Relaxed structures: amorphous SiO2/HfO2 with an oxide layer of 50% Ba and 50% Mo

Each slab has the added oxide between SiO2 below and HfO2 above. Learned potentials melted, quenched and relaxed it. DFT then relaxed only its middle, for up to 12 steps.

A slab (Ba4Hf24Mo4O112Si24), relaxed in r2SCAN:
168
Lattice="10.5 0 0 0 10.5 0 0 0 30" pbc="T T F"
O 3.696 0.195 5.15
O 1.957 2.213 5.187
O 0.95 10.071 5.236
O 6.264 9.827 5.35
O 7.103 7.134 5.523
O 8.821 9.131 5.533
Si 2.177 0.62 5.61
O 6.562 4.452 5.618
O 9.173 5.46 5.613
O 1.336 4.87 5.704
O 0.394 7.495 5.864
Si 5.102 0.3 6.006
O 3.919 3.954 5.962
Si 7.304 8.705 5.978
Si 10.387 9.056 6.021
O 5.554 1.892 6.126
Si 2.313 3.588 6.054
Si 7.601 5.665 6.06
Si 0.138 5.901 6.214
Si 5.445 3.518 6.42
O 2.238 0.575 7.218
O 4.855 10.169 7.49
O 2.057 3.175 7.601
O 6.982 8.707 7.591
O 10.259 9.547 7.563
O 7.612 5.646 7.682
O 0.058 5.784 7.829
O 5.776 3.847 8.01
Si 1.889 1.726 8.286
O 4.657 7.613 8.395
Si 5.565 8.991 8.356
O 0.335 1.472 8.682
Si 6.919 4.729 8.814
Si 10.296 10.442 8.892
O 2.086 7.079 8.962
Si 0.812 6.085 9.224
O 3.06 1.464 9.342
Si 3.613 7.008 9.532
O 8.856 0.16 9.648
O 7.984 3.767 9.578
O 3.817 5.446 9.949
O 6.375 5.771 9.929
O 5.773 9.524 9.861
O 1.373 4.745 10.007
O 0.835 9.792 9.958
O 10.17 6.761 10.151
Si 3.233 1.608 10.917
Si 2.742 4.672 10.915
O 3.731 7.766 10.975
Si 8.681 0.578 11.218
O 3.451 3.192 11.173
Si 8.338 3.672 11.162
Si 5.708 10.159 11.339
O 4.604 0.874 11.424
O 8.725 2.177 11.524
Si 6.712 5.857 11.509
Si 1.024 10.22 11.535
O 1.834 1.178 11.592
O 9.539 4.654 11.643
Si 9.607 6.343 11.611
O 7.201 0.158 11.724
O 8.021 6.774 11.712
O 7.014 4.29 11.957
O 9.948 10.474 12.037
O 2.568 5.155 12.422
O 5.467 6.375 12.386
Si 4.459 7.698 12.425
O 1.855 9.243 12.411
O 5.328 9.065 12.466
O 10.486 6.79 12.819
Ba 4.365 3.749 13.686
O 3.75 7.486 13.894
Ba 0.561 4.684 14.085
Ba 1.113 8.399 14.5
O 2.122 2.549 14.57
O 6.587 3.348 14.987
O 0.072 0.442 15.136
O 9.395 6.657 15.235
O 6.046 7.868 15.222
Mo 4.619 7.06 15.627
Mo 1.51 1.322 15.726
O 5.165 5.382 15.906
O 2.467 6.218 15.854
O 2.684 0.098 15.979
Mo 6.368 3.622 16.68
Ba 8.599 10.459 16.849
O 7.826 5.085 16.893
Mo 9.108 6.323 16.895
O 4.798 2.857 17.015
O 0.285 5.207 16.966
O 0.913 2.161 17.186
O 7.6 2.436 17.225
Si 1.526 6.279 17.151
O 0.603 7.664 17.218
O 4.201 7.848 17.156
O 8.145 7.81 17.279
O 2.166 6.328 18.679
O 6.162 3.994 18.828
O 6.154 9.21 18.948
O 9.43 1.264 18.983
O 2.565 3.785 18.972
O 9.472 6.516 19.007
O 9.54 9.117 19.041
O 2.667 1.292 19.068
O 6.072 1.449 19.127
O 9.586 3.76 19.095
O 6.096 6.701 19.093
O 2.565 8.912 19.138
Hf 0.851 2.644 19.268
Hf 4.296 2.625 19.273
Hf 4.465 8.052 19.257
Hf 7.844 2.674 19.387
Hf 7.779 7.948 19.419
Hf 0.756 7.994 19.366
Hf 2.549 5.219 20.478
Hf 6.064 5.288 20.51
Hf 9.558 0.034 20.583
Hf 6.087 0.075 20.571
Hf 9.575 5.195 20.573
Hf 2.594 10.477 20.559
O 4.353 4.138 20.683
O 0.855 4.137 20.791
O 7.771 4.155 20.811
O 4.168 6.691 20.828
O 0.794 9.436 20.826
O 4.39 9.426 20.766
O 0.783 1.447 20.94
O 0.82 6.68 20.946
O 7.808 9.412 20.854
O 7.84 1.447 21.032
O 4.316 1.45 21.013
O 7.839 6.67 21.017
O 2.551 0.297 22.665
O 6.056 0.297 22.665
O 9.554 0.296 22.666
O 2.559 5.547 22.665
O 6.06 5.547 22.662
O 9.556 5.546 22.664
O 2.56 2.824 22.865
O 6.061 2.825 22.862
O 9.559 2.824 22.863
O 2.559 8.076 22.86
O 6.057 8.075 22.857
O 9.559 8.074 22.86
Hf 4.311 1.714 23.15
Hf 0.809 6.963 23.147
Hf 4.308 6.963 23.145
Hf 7.808 6.962 23.144
Hf 0.808 1.712 23.151
Hf 7.809 1.712 23.151
Hf 6.061 4.302 24.25
Hf 2.557 9.55 24.25
Hf 6.057 9.547 24.249
Hf 9.557 9.549 24.25
Hf 2.56 4.298 24.252
Hf 9.559 4.298 24.252
O 0.806 0.344 24.624
O 4.305 0.345 24.622
O 7.807 0.345 24.626
O 0.809 5.594 24.62
O 4.311 5.595 24.619
O 7.808 5.598 24.623
O 0.808 3.152 24.679
O 4.312 3.155 24.676
O 7.81 3.155 24.676
O 0.807 8.403 24.672
O 4.308 8.403 24.673
O 7.806 8.404 24.669

A slab (Ba4Hf24Mo4O112Si24), relaxed in r2SCAN:
168
Lattice="10.5 0 0 0 10.5 0 0 0 30" pbc="T T F"
O 8.274 3.358 5.071
O 6.327 1.685 5.152
O 5.627 4.313 5.386
O 10.084 5.055 5.48
O 4.597 10.316 5.512
O 1.891 0.118 5.611
Si 6.782 3.162 5.643
O 0.167 2.249 5.785
Si 9.652 3.538 5.927
O 1.067 7.062 5.933
O 9.786 10.264 5.912
O 9.02 7.674 5.952
O 7.184 9.766 6.015
Si 5.993 0.391 6.08
O 3.303 5.57 6.228
O 3.271 8.268 6.152
Si 3.222 9.884 6.233
Si 0.534 0.724 6.315
Si 10.114 6.482 6.291
Si 8.67 9.215 6.443
Si 2.508 6.942 6.645
Si 4.653 4.762 6.652
O 6.888 3.154 7.271
O 4.352 3.371 7.489
O 9.363 3.619 7.51
O 5.704 0.952 7.604
O 5.41 5.811 7.618
O 3.261 10.345 7.785
O 0.81 0.624 7.944
O 9.987 6.098 7.883
Si 5.638 2.513 8.077
O 8.748 9.251 8.065
O 2.224 7.022 8.237
Si 9.175 4.836 8.549
O 6.569 7.898 8.562
Si 2.168 0.381 8.834
O 7.698 5.417 8.813
Si 6.348 6.304 8.818
Si 7.825 8.701 9.284
O 5.787 2.798 9.641
O 1.888 9.482 9.638
Si 2.277 7.891 9.663
O 2.483 1.587 9.845
O 9.727 4.063 9.81
O 5.725 5.956 10.244
O 8.657 7.604 10.18
O 3.8 7.749 10.24
O 7.259 9.898 10.23
O 1.275 7.394 10.876
Si 2.421 2.484 11.205
Si 5.507 2.807 11.226
O 1.392 3.701 11.171
Si 10.256 3.989 11.324
O 3.929 2.958 11.502
Si 9.055 6.85 11.571
O 9.961 5.539 11.738
Si 6.588 10.27 11.687
O 6.121 1.394 11.756
Si 6.107 5.772 11.781
Si 4.22 8.072 11.787
O 5.264 9.315 11.837
O 6.142 4.13 12.014
O 9.563 2.934 12.245
O 7.556 6.42 12.221
Si 1.144 8.025 12.418
O 2.041 1.521 12.485
O 4.982 6.739 12.506
O 9.849 7.898 12.489
O 2.864 8.474 12.54
O 0.793 9.691 12.797
O 7.575 10.1 12.912
Mo 1.43 0.47 13.861
Ba 8.059 1.995 13.879
O 1.293 7.207 13.856
O 0.105 1.294 14.506
Ba 7.884 8.101 14.517
O 3.397 3.901 14.562
O 5.572 2.262 14.81
O 2.914 1 14.994
Si 0.991 7.914 15.269
O 1.492 9.548 15.314
Mo 3.971 2.489 15.368
O 10.001 7.804 15.785
O 6.555 10.271 15.784
O 9.369 4.217 15.892
O 6.751 5.155 15.878
Ba 4.088 5.825 16.31
O 2.048 7.464 16.413
O 4.397 8.557 16.564
Mo 7.971 4.368 16.874
O 3.95 3.022 17.071
O 7.432 2.701 17.247
O 6.951 8.037 17.183
Hf 2.662 9.526 17.165
Mo 5.899 9.513 17.17
O 4.173 0.334 17.503
Ba 0.279 6.792 18.222
O 8.354 5.544 18.259
O 6.419 0.103 18.59
O 1.724 0.323 18.55
O 2.585 5.62 18.856
O 2.536 8.418 18.86
O 9.196 0.546 19.015
Hf 3.806 1.878 18.986
O 5.476 5.756 18.954
O 2.038 2.902 19.067
O 9.248 3.091 19.086
O 8.881 8.228 19.108
O 5.628 2.75 19.201
O 5.462 8.332 19.171
Hf 7.544 1.808 19.285
Hf 7.218 7.128 19.265
Hf 0.346 1.725 19.44
Hf 3.897 6.931 19.621
O 3.922 0.331 20.313
O 0.311 5.454 20.419
Hf 2.116 4.424 20.506
Hf 2.053 9.6 20.532
Hf 9.153 9.597 20.525
Hf 5.606 4.342 20.552
Hf 9.135 4.449 20.615
Hf 5.682 9.772 20.614
O 7.416 5.605 20.661
O 7.368 0.397 20.829
O 0.452 0.374 20.869
O 3.833 3.063 20.91
O 0.437 8.386 20.94
O 7.403 3.071 20.979
O 7.271 8.321 21.019
O 0.377 3.023 21.062
O 3.899 5.572 21.058
O 3.787 8.362 21.103
O 2.117 4.213 22.675
O 5.618 4.217 22.676
O 9.109 4.218 22.677
O 2.116 9.462 22.67
O 5.618 9.466 22.672
O 9.108 9.466 22.671
O 2.12 1.687 22.866
O 5.622 1.689 22.871
O 9.119 1.69 22.869
O 2.119 6.936 22.867
O 5.619 6.938 22.872
O 9.118 6.939 22.869
Hf 0.37 2.802 23.157
Hf 3.87 2.802 23.157
Hf 7.369 2.807 23.16
Hf 0.37 8.05 23.153
Hf 3.871 8.051 23.154
Hf 7.369 8.056 23.157
Hf 2.12 0.215 24.253
Hf 5.62 0.216 24.257
Hf 9.118 0.217 24.255
Hf 2.119 5.465 24.257
Hf 5.62 5.466 24.261
Hf 9.118 5.468 24.26
O 0.368 4.172 24.628
O 3.869 4.171 24.63
O 7.367 4.173 24.639
O 0.367 9.421 24.623
O 3.869 9.421 24.625
O 7.367 9.422 24.633
O 0.371 1.362 24.682
O 3.869 1.361 24.683
O 7.37 1.364 24.683
O 0.37 6.613 24.683
O 3.869 6.613 24.684
O 7.371 6.615 24.685

A slab (Ba4Hf24Mo4O112Si24), relaxed in r2SCAN:
168
Lattice="10.5 0 0 0 10.5 0 0 0 31" pbc="T T F"
O 10.432 10.447 5.41
O 2.629 0.649 5.511
O 0.204 5.222 5.508
O 7.85 9.579 5.534
O 2.8 4.302 5.628
O 0.784 2.546 5.689
O 5.471 4.987 5.74
O 8.093 5.905 5.699
O 6.049 7.687 5.893
O 9.876 7.841 5.862
O 5.212 10.276 5.907
Si 1.084 0.961 5.992
Si 1.238 4.073 6.09
Si 9.383 9.387 6.104
O 4.524 2.376 6.224
Si 6.55 6.152 6.207
Si 9.622 6.257 6.209
Si 4.257 4.004 6.323
Si 6.425 9.243 6.291
Si 4.026 0.804 6.38
O 1.032 0.646 7.58
O 1.184 4.244 7.702
O 9.28 9.691 7.709
O 6.723 6.075 7.801
O 9.85 6.064 7.828
O 3.598 0.367 7.913
O 4.113 4.438 7.881
O 6.734 9.429 7.894
Si 2.177 0.593 8.702
O 7.815 1.216 8.748
Si 0.467 5.274 8.722
Si 8.024 10.09 8.657
O 5.628 2.714 9.027
O 1.643 6.304 9.21
Si 4.775 4.043 9.293
Si 6.481 6.429 9.347
O 2.167 2.013 9.479
O 5.454 7.682 9.498
Si 6.728 1.848 9.804
O 1.942 9.964 9.824
O 10.461 4.484 10.017
O 5.719 5.148 9.962
O 8.004 9.517 10.147
O 7.732 6.652 10.386
O 3.702 3.824 10.482
O 5.953 0.731 10.656
Si 1.959 6.658 10.749
Si 2.778 2.541 10.863
O 7.475 2.803 10.863
Si 4.791 7.949 10.953
O 3.516 6.959 11.098
O 1.048 7.924 11.165
O 4.312 9.431 11.235
O 10.226 10.113 11.185
Si 1.246 9.561 11.252
O 3.646 1.459 11.645
O 9.963 2.65 11.64
Si 0.399 4.079 11.567
Si 8.717 9.822 11.569
Si 4.848 0.361 11.796
O 1.582 5.475 11.761
O 1.741 3.115 11.938
Si 8.477 2.315 12.041
Si 7.474 7.093 11.953
O 5.909 7.504 12.051
O 8.211 0.704 12.315
O 8.433 8.385 12.341
O 9.992 4.917 12.653
O 1.823 9.877 12.675
O 7.711 5.908 13.038
O 5.237 0.383 13.324
O 8.038 3.218 13.365
Ba 3.736 4.856 13.433
Si 8.702 4.718 13.6
Ba 0.449 7.416 13.833
Ba 2.593 0.753 14.645
O 5.255 6.827 14.628
O 9.114 9.799 14.622
O 2.852 8.185 14.811
O 0.233 2.714 15.079
O 9.252 5.006 15.072
O 1.499 5.25 15.056
Ba 6.87 0.933 15.172
O 3.521 3.238 15.308
Mo 4.302 7.78 15.708
Mo 0.408 4.195 15.944
O 9.696 7.654 16.248
O 5.13 9.291 16.249
Mo 9.657 9.468 16.255
O 0.811 10.018 16.272
O 7.851 3.114 16.437
O 3.829 6.54 16.944
O 8.331 10.42 17.116
Hf 3.538 3.204 17.227
O 5.378 4.162 17.217
O 3.91 1.284 17.255
O 1.458 3.444 17.348
O 7.684 5.975 17.329
Mo 7.13 4.295 17.485
O 10.188 5.048 17.531
O 2.886 8.882 18.123
Hf 9.414 6.857 18.308
O 9.842 8.931 18.419
Hf 4.505 10.177 18.362
O 1.17 0.719 18.734
O 1.163 7.007 18.69
O 6.388 0.576 18.775
O 3.024 4.725 18.776
Hf 3.287 6.863 18.853
O 5.051 8.203 18.946
Hf 1.205 9.295 19.043
O 7.457 3.855 19.15
O 7.823 7.855 19.235
Hf 8.057 9.924 19.173
Hf 0.888 4.671 19.362
O 9.672 5.681 19.928
O 4.789 2.959 20.024
O 10.084 3.166 19.979
O 4.163 0.241 20.146
O 9.227 0.494 20.205
O 4.683 6.126 20.2
Hf 0.498 1.364 20.43
Hf 6.194 7.524 20.427
Hf 5.781 1.395 20.62
Hf 3.794 4.435 20.827
O 2.04 5.77 20.784
O 1.991 2.894 20.864
Hf 8.485 4.096 20.92
O 6.806 9.625 20.913
O 1.304 9.766 20.949
O 7.331 5.919 21.152
O 7.375 2.45 21.355
O 5.525 7.846 22.376
O 0.116 4.423 22.51
O 5.271 4.657 22.474
O 0.269 1.054 22.585
O 5.549 0.961 22.721
O 2.815 4.465 22.724
O 0.288 7.814 22.696
O 2.737 7.927 22.664
O 2.755 0.809 22.81
Hf 1.915 2.672 22.951
O 8.01 4.165 23.013
Hf 1.708 6.127 22.97
Hf 1.626 9.623 23.034
Hf 6.741 9.622 22.957
Hf 6.951 5.992 23.141
O 7.986 8.017 23.184
O 8.06 0.533 23.609
Hf 6.862 2.47 24.099
Hf 4.225 7.9 24.078
Hf 9.589 4.351 24.197
Hf 4.344 4.601 24.233
Hf 9.647 7.692 24.235
Hf 4.277 0.713 24.331
Hf 9.822 1.014 24.33
O 3.501 2.678 24.402
O 0.585 2.676 24.477
O 0.394 6.103 24.539
O 5.573 6.429 24.515
O 5.52 9.437 24.527
O 3.081 6.218 24.568
O 2.97 9.56 24.64
O 8.454 6.043 24.658
O 10.493 9.588 24.683
O 8.672 2.623 25.039
O 6.033 3.956 25.019
O 5.802 1.404 25.339

A slab (Ba4Hf24Mo4O112Si24), relaxed in r2SCAN:
168
Lattice="10.5 0 0 0 10.5 0 0 0 30" pbc="T T F"
O 8.019 7.15 5.094
O 6.321 9.27 5.199
O 5.318 6.712 5.346
O 8.17 0.663 5.549
O 4.869 4.063 5.487
O 5.598 1.404 5.721
O 0.346 6.641 5.741
Si 6.573 7.713 5.672
O 3.066 2.214 5.899
Si 6.651 0.181 5.986
O 2.818 5.676 5.992
O 0.367 1.914 6.137
Si 4.449 5.534 6.086
Si 9.285 6.987 6.132
Si 4.62 2.615 6.219
O 8.524 3.012 6.318
Si 9.27 1.555 6.414
O 1.88 10.378 6.464
Si 1.857 1.486 6.696
Si 1.638 6.504 6.743
O 9.398 8.479 6.785
O 8.886 5.684 7.015
O 2.342 7.92 7.063
O 6.735 7.722 7.292
Si 8.494 4.187 7.431
O 6.513 10.289 7.584
O 9.37 0.597 7.738
O 4.791 5.529 7.682
Si 1.972 9.331 7.698
O 4.869 2.918 7.82
Si 9.541 9.507 8.041
O 7.057 4.287 8.131
O 1.124 5.967 8.209
O 2.27 1.735 8.284
Si 6.81 8.898 8.402
O 9.59 3.572 8.459
Si 5.484 4.293 8.476
O 0.569 9.319 8.534
O 3.149 9.835 8.69
O 8.325 9.048 9.028
Si 3.227 0.837 9.32
O 5.71 8.733 9.549
O 4.809 1.167 9.624
O 7.404 2.13 9.555
Si 8.975 2.707 9.828
Si 0.913 6.053 9.813
O 5.151 4.487 9.996
O 9.808 6.135 10.208
O 1.64 7.429 10.312
Si 6.176 1.532 10.427
O 6.989 6.776 10.475
O 9.823 1.638 10.583
O 1.678 4.83 10.614
O 2.595 0.813 10.813
Si 5.703 7.746 10.825
O 8.658 3.92 10.954
O 4.192 7.195 10.983
O 6.747 0.287 11.298
Mo 8.285 5.676 11.303
Si 5.386 4.172 11.547
Si 2.692 7.554 11.542
O 5.769 2.588 11.635
Si 2.372 4.788 12.115
Si 2.902 0.125 12.245
O 3.953 4.365 12.248
O 6.6 4.985 12.191
O 6.027 8.499 12.205
O 2.535 9.033 12.201
O 2.284 6.359 12.569
Si 6.014 10.06 12.589
O 4.48 0.194 12.66
O 8.886 6.208 12.765
Ba 9.405 0.686 12.901
O 1.647 3.626 12.947
O 1.971 0.969 13.286
O 6.818 10.39 13.902
Si 1.713 2.439 14.063
O 4.782 7.01 14.302
Ba 5.704 2.226 14.483
O 0.221 2.378 14.645
O 8.272 2.363 14.606
O 2.653 5.341 14.955
O 2.845 2.599 15.183
Mo 4.133 5.963 15.496
O 5.263 4.547 15.791
O 10.307 10.345 15.787
Mo 9.299 2.955 15.949
O 9.361 4.705 15.892
O 4.446 0.427 16.003
O 8.397 8.531 16.43
Ba 5.82 8.909 16.425
O 0.147 7.564 16.588
O 6.957 6.206 16.744
O 3.622 7.172 16.83
Hf 3.483 1.757 16.907
O 7.776 2.66 17.125
Hf 8.847 6.471 17.127
Mo 9.823 9.408 17.123
O 10.438 2.402 17.266
Hf 6.41 4.371 17.625
O 4.869 2.88 17.686
Hf 1.812 7.422 17.714
O 1.268 5.633 18.227
O 0.959 9.307 18.233
O 9.018 0.108 18.258
O 2.365 1.211 18.435
O 6.007 0.219 18.549
O 8.435 4.984 18.46
O 5.283 5.394 18.845
O 8.994 7.616 18.77
Hf 7.559 1.399 19.065
Hf 0.665 1.998 19.175
O 4.648 8.236 19.308
O 6.81 3.248 19.599
O 2.104 7.532 19.708
O 9.255 2.497 19.826
O 1.631 3.543 19.855
Hf 1.587 5.539 20.166
Ba 4.241 2.959 20.282
Hf 8.482 4.266 20.291
Hf 5.306 6.669 20.278
Hf 1.591 9.465 20.35
Hf 5.415 9.817 20.253
O 0.499 0.619 20.63
Hf 8.744 7.726 20.698
O 6.786 8.3 20.655
O 3.53 0.029 20.822
O 10.142 5.69 20.817
O 6.974 0.626 20.857
O 3.558 5.674 20.9
O 7.181 5.804 20.901
O 10.48 8.508 20.938
O 1.736 4.291 22.518
O 5.232 4.292 22.52
O 8.741 4.294 22.52
O 1.731 9.542 22.512
O 5.241 9.543 22.514
O 8.736 9.544 22.513
O 1.74 1.57 22.701
O 5.235 1.571 22.706
O 8.737 1.57 22.706
O 1.737 6.816 22.71
O 5.236 6.818 22.708
O 8.735 6.819 22.709
Hf 3.486 0.452 22.992
Hf 6.986 0.453 22.994
Hf 10.488 0.451 22.993
Hf 3.486 5.699 23.003
Hf 6.985 5.702 23
Hf 10.486 5.7 23.003
Hf 1.739 3.035 24.099
Hf 5.235 3.035 24.101
Hf 8.739 3.035 24.099
Hf 1.736 8.286 24.097
Hf 5.237 8.287 24.097
Hf 8.736 8.29 24.098
O 3.486 1.882 24.526
O 6.986 1.889 24.522
O 10.49 1.886 24.519
O 3.482 4.326 24.477
O 6.987 4.329 24.471
O 10.491 4.328 24.477
O 3.488 7.136 24.529
O 6.985 7.139 24.526
O 10.484 7.138 24.526
O 3.484 9.576 24.46
O 6.988 9.582 24.469
O 10.485 9.58 24.468

A slab (Ba4Hf24Mo4O112Si24), relaxed in r2SCAN:
168
Lattice="10.5 0 0 0 10.5 0 0 0 30" pbc="T T F"
O 5.676 0.878 5.03
O 5.989 3.707 5.162
O 4.788 8.552 5.245
O 7.83 5.786 5.437
O 5.156 6.067 5.792
Si 5.198 10.013 5.849
Si 5.959 2.256 5.912
Si 6.423 5.077 5.938
O -0.001 6.681 5.885
O 2.629 6.923 5.924
Si 4.192 7.309 6.152
O 2.158 2.069 6.306
O 1.403 4.589 6.301
Si 8.938 6.659 6.292
O 8.448 8.192 6.285
O 8.978 0.225 6.52
O 7.445 2.252 6.535
O 3.774 10.405 6.518
Si 1.363 6.176 6.624
O 10.113 2.678 6.828
O 6.44 9.789 6.87
O 4.737 2.256 7.012
Si 1.163 3.161 6.988
Si 3.377 1.341 7.102
Si 8.837 1.728 7.132
Si 8.029 9.513 7.078
O 6.666 4.734 7.532
O 4.245 7.67 7.749
O 8.926 6.031 7.803
O 1.363 6.406 8.252
O 6.693 7.176 8.373
O 1.645 3.34 8.543
Si 7.486 5.762 8.486
O 2.813 1.052 8.599
O 8.643 1.626 8.74
O 8.263 9.516 8.688
Si 5.213 7.354 8.99
Si 1.73 4.931 9.106
O 3.338 4.903 9.263
Si 8.475 0.269 9.687
O 5.282 8.82 9.751
O 7.693 5.493 10.062
Si 2.545 0.853 10.171
O 5.032 6.376 10.229
O 1.79 9.938 10.497
O 9.744 0.044 10.641
O 7.144 0.109 10.608
O 1.032 5 10.562
Si 4.205 5.059 10.595
O 1.486 2.004 10.67
O 5.188 3.836 10.927
Si 6.274 9.262 10.949
O 3.89 0.944 11.054
O 7.174 7.947 11.327
Si 7.616 6.373 11.461
Si 0.502 9.972 11.502
O 3.247 5.423 11.868
Si 0.847 2.18 12.149
Si 1.666 4.982 12.076
O 9.092 6.391 12.093
O 0.207 8.518 12.091
O 5.413 9.682 12.272
O 9.816 2.688 12.377
O 6.519 5.597 12.386
Si 4.636 0.638 12.484
O 5.838 1.833 12.473
Mo 6.005 3.628 12.647
O 0.813 0.611 12.671
O 1.678 3.485 12.726
O 1.008 6.137 12.964
Si 10.234 7.197 12.952
O 7.67 3.548 13.436
O 4.749 4.025 13.688
O 3.85 0.743 13.816
Si 9.135 2.99 13.837
Ba 4.626 6.856 14.016
O 9.773 7.602 14.399
O 9.947 4.011 14.815
O 9.158 1.731 14.852
O 2.764 8.632 14.958
O 6.156 2.553 15.517
O 6.172 5.402 15.58
Ba 9.673 9.797 15.814
O 1.214 1.507 15.86
O 3.176 6.336 16.203
Ba 3.872 1.097 16.311
Mo 10.447 2.628 16.255
Mo 6.148 3.94 16.546
Ba 9.335 6.181 16.556
Mo 2.769 7.979 16.577
O 0.812 3.967 17.083
O 1.041 8.389 17.107
O 8.092 8.423 17.107
O 4.244 8.893 17.145
O 4.491 3.664 17.221
O 7.885 3.928 17.183
O 9.643 1.925 17.635
O 2.749 2.295 18.88
O 6.158 2.317 18.91
O 9.811 7.33 18.919
O 2.744 7.522 18.874
O 9.749 9.919 18.948
O 6.173 4.819 18.959
O 6.111 7.522 18.958
Hf 7.896 8.635 19.013
O 2.653 10.046 18.997
O 6.199 10.042 18.966
O 9.7 4.525 19.111
O 2.742 4.812 19.075
Hf 1.122 3.619 19.202
Hf 4.428 3.491 19.343
Hf 7.835 3.577 19.257
Hf 0.939 8.642 19.274
Hf 4.495 8.745 19.292
O 0.742 1.966 20.339
Hf 2.668 0.885 20.448
Hf 6.232 0.862 20.447
O 8.157 1.955 20.386
Hf 9.685 0.637 20.542
Hf 9.711 6.077 20.513
Hf 2.739 6.186 20.54
Hf 6.186 6.189 20.507
O 7.978 7.208 20.614
O 4.442 1.987 20.731
O 0.98 7.252 20.772
O 4.433 7.308 20.799
O 4.458 10.01 20.93
O 0.998 4.714 20.954
O 7.88 4.712 20.958
O 4.48 4.76 20.976
O 0.956 9.961 20.971
O 7.935 9.979 20.953
O 2.703 0.633 22.629
O 6.202 0.637 22.63
O 9.695 0.638 22.63
O 2.704 5.883 22.628
O 6.201 5.886 22.628
O 9.695 5.887 22.629
O 2.707 3.357 22.82
O 6.208 3.36 22.826
O 9.707 3.361 22.826
O 2.708 8.608 22.822
O 6.208 8.61 22.826
O 9.706 8.612 22.826
Hf 0.957 4.474 23.113
Hf 4.457 4.475 23.113
Hf 7.956 4.477 23.115
Hf 0.958 9.724 23.113
Hf 4.458 9.724 23.114
Hf 7.956 9.727 23.117
Hf 2.707 1.888 24.213
Hf 6.207 1.889 24.216
Hf 9.706 1.891 24.215
Hf 2.708 7.137 24.211
Hf 6.207 7.137 24.215
Hf 9.706 7.14 24.214
O 0.954 0.595 24.583
O 4.458 0.594 24.585
O 7.952 0.598 24.59
O 0.96 3.036 24.639
O 4.455 3.036 24.64
O 7.958 3.039 24.641
O 0.954 5.844 24.581
O 4.457 5.843 24.584
O 7.952 5.847 24.587
O 0.96 8.285 24.639
O 4.457 8.285 24.64
O 7.958 8.288 24.642
